Relaxed surfaces of CuTi (P4/nmm)

Miller indices refer to the conventional cell with roughly a = 3.1 Å, c = 5.9 Å. A slab's termination, or an adsorbate's site, needn't be the most stable one. Unless it was free, the lattice is the bulk crystal's, which may come from another functional.

A (001) slab (6 Cu and 6 Ti atoms), relaxed in r2SCAN:
12
Lattice="3.1004 0 0 0 3.1004 0 0 0 31.0221" pbc="T T F"
Cu 2.325 2.325 7.306
Ti 0.775 0.775 8.747
Ti 2.325 2.325 10.491
Cu 0.775 0.775 11.927
Cu 2.325 2.325 13.203
Ti 0.775 0.775 14.657
Ti 2.325 2.325 16.365
Cu 0.775 0.775 17.819
Cu 2.325 2.325 19.095
Ti 0.775 0.775 20.531
Ti 2.325 2.325 22.275
Cu 0.775 0.775 23.716

A (110) slab (14 Cu and 14 Ti atoms), relaxed in r2SCAN:
28
Lattice="4.3846 0 0 0 5.868 0 0 0 27.8538" pbc="T T F"
Cu 2.192 0.674 7.393
Ti 0 2.004 7.443
Ti 2.192 3.864 7.443
Cu 0 5.194 7.393
Ti 2.192 2.093 9.525
Ti 0 3.775 9.525
Cu 0 0.641 9.566
Cu 2.192 5.227 9.566
Cu 2.192 0.645 11.733
Ti 0 2.078 11.747
Ti 2.192 3.79 11.747
Cu 0 5.223 11.733
Cu 0 0.638 13.927
Ti 2.192 2.076 13.927
Ti 0 3.792 13.927
Cu 2.192 5.23 13.927
Cu 2.192 0.645 16.121
Ti 0 2.078 16.107
Ti 2.192 3.79 16.107
Cu 0 5.223 16.121
Cu 0 0.641 18.288
Ti 2.192 2.093 18.329
Ti 0 3.775 18.329
Cu 2.192 5.227 18.288
Ti 0 2.004 20.411
Ti 2.192 3.864 20.411
Cu 2.192 0.674 20.46
Cu 0 5.194 20.46

A (102) slab (14 Cu and 14 Ti atoms), relaxed in r2SCAN:
28
Lattice="3.1004 0 0 0 8.5371 0 0 0 27.6642" pbc="T T F"
Cu 0.775 6.003 7.41
Ti 2.325 8.219 7.444
Ti 0.775 1.969 7.574
Cu 2.325 4.091 7.57
Cu 0.775 3.873 9.507
Ti 2.325 6.045 9.459
Cu 2.325 1.888 9.644
Ti 0.775 8.337 9.709
Cu 0.775 1.656 11.643
Ti 2.325 3.766 11.619
Ti 0.775 6.067 11.773
Cu 2.325 8.184 11.798
Ti 2.325 1.52 13.75
Cu 0.775 7.94 13.783
Ti 0.775 3.824 13.914
Cu 2.325 5.942 13.881
Cu 0.775 5.698 15.867
Ti 2.325 7.814 15.891
Ti 0.775 1.579 16.045
Cu 2.325 3.689 16.021
Cu 0.775 3.457 18.02
Ti 2.325 5.545 17.955
Cu 2.325 1.472 18.157
Ti 0.775 7.836 18.205
Cu 0.775 1.253 20.094
Ti 2.325 3.376 20.09
Ti 0.775 5.663 20.22
Cu 2.325 7.878 20.254

A (101) slab (12 Cu and 12 Ti atoms), relaxed in r2SCAN with the first 10 atoms held:
24
Lattice="3.1004 0 0 0 6.6367 0 0 0 30.4483" pbc="T T F"
Cu 2.325 2.087 12.133
Ti 0.775 0.092 12.833
Ti 2.325 4.491 13.403
Cu 0.775 2.496 14.103
Cu 2.325 0.639 14.875
Ti 0.775 5.281 15.574
Ti 2.325 3.043 16.145
Cu 0.775 1.048 16.844
Cu 2.325 5.827 17.616
Ti 0.775 3.832 18.315
Ti 0.775 2.994 7.473
Ti 2.325 0.763 7.96
Cu 0.775 5.349 8.631
Cu 2.325 3.525 9.424
Ti 0.775 1.542 10.111
Ti 2.325 5.947 10.653
Cu 0.775 3.952 11.366
Ti 2.325 1.577 18.851
Cu 0.775 6.262 19.633
Cu 2.325 4.421 20.341
Ti 0.775 2.348 20.972
Ti 2.325 0.174 21.69
Cu 0.775 4.694 22.277
Cu 2.325 2.795 22.913
